Relaxed crystal structures

NdBN3H3 (P63/m), relaxed in r2SCAN:
{"group": "P6_3/m", "cell": {"a": 5.346, "c": 6.996}, "sites": [["Nd", "2b", 0, 0, 0], ["B", "2c", "1/3", "2/3", 0.25], ["N", "6h", 0.0818, 0.3767, 0.25], ["H", "6h", 0.4938, 0.0998, 0.25]]}

NdB3C3 (R-3c), relaxed in r2SCAN:
{"group": "R-3c", "cell": {"a": 4.712, "c": 26.608}, "sites": [["Nd", "6b", 0, 0, 0], ["B", "18e", 0.3296, 0, 0.25], ["C", "18e", 0.6654, 0, 0.25]]}

NdBN2 (R-3c), relaxed in r2SCAN:
{"group": "R-3c", "cell": {"a": 12.129, "c": 6.951}, "sites": [["Nd", "18e", 0.5455, 0, 0.25], ["B", "18e", 0.8807, 0, 0.25], ["N", "18e", 0.7591, 0, 0.25], ["N", "18e", 0.1221, 0, 0.25]]}

NdB3N4 (P-62c), relaxed in r2SCAN:
{"group": "P-62c", "cell": {"a": 4.378, "c": 8.659}, "sites": [["Nd", "2d", "2/3", "1/3", 0.25], ["B", "2a", 0, 0, 0], ["B", "4f", "1/3", "2/3", 0.0687], ["N", "2c", "1/3", "2/3", 0.25], ["N", "6g", 0.3313, 0, 0]]}

NdBeSiBN4 (P31c), relaxed in r2SCAN:
{"group": "P31c", "cell": {"a": 4.644, "c": 9.302}, "sites": [["Nd", "2b", "1/3", "2/3", 0.75], ["B", "2a", 0, 0, 0.0009], ["Si", "2b", "1/3", "2/3", 0.0703], ["Be", "2b", "1/3", "2/3", 0.4322], ["N", "2b", "1/3", "2/3", 0.2509], ["N", "6c", 0.3138, 0.0007, 0.001]]}

NdBe2BN3H (P-62c), relaxed in r2SCAN:
{"group": "P-62c", "cell": {"a": 4.678, "c": 8.248}, "sites": [["Nd", "2d", "2/3", "1/3", 0.25], ["B", "2a", 0, 0, 0], ["Be", "4f", "1/3", "2/3", 0.0609], ["H", "2c", "1/3", "2/3", 0.25], ["N", "6g", 0.3142, 0, 0]]}

NdBe2BN3H (Ama2), relaxed in r2SCAN:
{"group": "Ama2", "cell": {"a": 8.265, "b": 8.072, "c": 4.653}, "sites": [["Nd", "4b", 0.25, 0.1684, 0], ["Be", "8c", 0.0601, 0.3373, 0.4632], ["B", "4a", 0, 0, 0.474], ["N", "4a", 0, 0, 0.1586], ["N", "8c", 0.0257, 0.1568, 0.6294], ["H", "4b", 0.25, 0.3669, 0.4015]]}

NdYB2N4 (R32), relaxed in r2SCAN:
{"group": "R32", "cell": {"a": 11.966, "c": 6.806}, "sites": [["Nd", "9d", 0.5454, 0, 0], ["Y", "9e", 0.4532, 0, 0.5], ["B", "9d", 0.8794, 0, 0], ["B", "9e", 0.1204, 0, 0.5], ["N", "9d", 0.7578, 0, 0], ["N", "9e", 0.2441, 0, 0.5], ["N", "9d", 0.125, 0, 0], ["N", "9e", 0.8773, 0, 0.5]]}

Nd2HfBO2N3 (Pnma), relaxed in r2SCAN:
{"group": "Pnma", "cell": {"a": 5.789, "b": 14.144, "c": 5.613}, "sites": [["Nd", "8d", 0.5358, 0.138, 0.9759], ["Hf", "4a", 0, 0, 0], ["B", "4c", 0.953, 0.25, 0.9898], ["N", "8d", -0.0103, 0.152, 0.0903], ["N", "4c", 0.8032, 0.25, 0.7776], ["O", "8d", 0.2041, 0.9796, 0.2975]]}

NdBeB2ON3 (P31c), relaxed in r2SCAN:
{"group": "P31c", "cell": {"a": 4.501, "c": 8.633}, "sites": [["Nd", "2b", "1/3", "2/3", 0.75], ["B", "2a", 0, 0, 0.0104], ["B", "2b", "1/3", "2/3", 0.0643], ["Be", "2b", "1/3", "2/3", 0.4392], ["O", "2b", "1/3", "2/3", 0.246], ["N", "6c", 0.3151, -0.0172, 0.0095]]}

NdThB2CN3 (R32), relaxed in r2SCAN:
{"group": "R32", "cell": {"a": 12.243, "c": 7.096}, "sites": [["Nd", "9d", 0.5456, 0, 0], ["Th", "9e", 0.453, 0, 0.5], ["B", "9d", 0.8816, 0, 0], ["B", "9e", 0.1197, 0, 0.5], ["N", "9d", 0.7617, 0, 0], ["C", "9e", 0.2482, 0, 0.5], ["N", "9d", 0.121, 0, 0], ["N", "9e", 0.8781, 0, 0.5]]}

NdErB2N4 (R32), relaxed in r2SCAN:
{"group": "R32", "cell": {"a": 11.923, "c": 6.746}, "sites": [["Nd", "9d", 0.5454, 0, 0], ["Er", "9e", 0.4525, 0, 0.5], ["B", "9d", 0.8791, 0, 0], ["B", "9e", 0.1207, 0, 0.5], ["N", "9d", 0.7575, 0, 0], ["N", "9e", 0.2449, 0, 0.5], ["N", "9d", 0.1258, 0, 0], ["N", "9e", 0.8772, 0, 0.5]]}

NdHoB2N4 (R32), relaxed in r2SCAN:
{"group": "R32", "cell": {"a": 11.944, "c": 6.767}, "sites": [["Nd", "9d", 0.5454, 0, 0], ["Ho", "9e", 0.4529, 0, 0.5], ["B", "9d", 0.8793, 0, 0], ["B", "9e", 0.1206, 0, 0.5], ["N", "9d", 0.7577, 0, 0], ["N", "9e", 0.2445, 0, 0.5], ["N", "9d", 0.1254, 0, 0], ["N", "9e", 0.8773, 0, 0.5]]}

NdYB2N4 (C2), relaxed in r2SCAN:
{"group": "C2", "cell": {"a": 8.262, "b": 11.958, "c": 6.805, "beta": 123.34}, "sites": [["Nd", "2a", 0, 0, 0], ["Nd", "4c", 0.1821, 0.2727, 0.9547], ["Y", "2b", 0, 0.0919, 0.5], ["Y", "4c", 0.1806, 0.819, 0.4549], ["B", "2a", 0, 0.6649, 0], ["B", "2b", 0, 0.4237, 0.5], ["B", "4c", 0.1798, 0.6057, 0.6128], ["B", "4c", 0.1819, 0.4852, 0.1274], ["N", "2a", 0, 0.4231, 0], ["N", "2a", 0, 0.7879, 0], ["N", "2b", 0, 0.3014, 0.5], ["N", "2b", 0, 0.6707, 0.5], ["N", "4c", 0.133, 0.9243, 0.7473], ["N", "4c", 0.1373, 0.1674, 0.2674], ["N", "4c", 0.1849, 0.4829, 0.614], ["N", "4c", 0.1866, 0.6069, 0.1327]]}

NdYB2N4 (P1), relaxed in r2SCAN:
{"group": "P1", "cell": {"a": 7.26, "b": 7.252, "c": 7.273, "alpha": 110.65, "beta": 109.94, "gamma": 111.5}, "sites": [["Nd", "1a", 0.546, 0.454, 0], ["Nd", "1a", -0.0002, 0.5485, 0.4583], ["Y", "1a", 0.4529, 0.0002, 0.5439], ["Nd", "1a", 0.9585, 0.0479, 0.4996], ["Y", "1a", 0.5, 0.9471, 0.0388], ["Y", "1a", 0.0532, 0.5011, 0.9588], ["B", "1a", 0.8824, 0.1165, -0.0043], ["B", "1a", 0.001, 0.8727, 0.113], ["B", "1a", 0.1306, 0.0019, 0.8811], ["B", "1a", 0.6107, 0.375, 0.4955], ["B", "1a", 0.5, 0.6266, 0.3836], ["B", "1a", 0.3775, 0.5026, 0.6223], ["N", "1a", 0.7581, 0.2361, -0.0074], ["N", "1a", 0.009, 0.7561, 0.2409], ["N", "1a", 0.2528, 0, 0.7576], ["N", "1a", 0.7349, 0.2541, 0.4995], ["N", "1a", 0.4923, 0.7445, 0.2555], ["N", "1a", 0.2587, 0.5076, 0.7504], ["N", "1a", 0.1247, 0.8679, -0.0089], ["N", "1a", 0.0224, 0.1374, 0.89], ["N", "1a", 0.8664, -0.0171, 0.108], ["N", "1a", 0.3868, 0.6382, 0.5143], ["N", "1a", 0.4758, 0.3587, 0.606], ["N", "1a", 0.6239, 0.507, 0.3818]]}
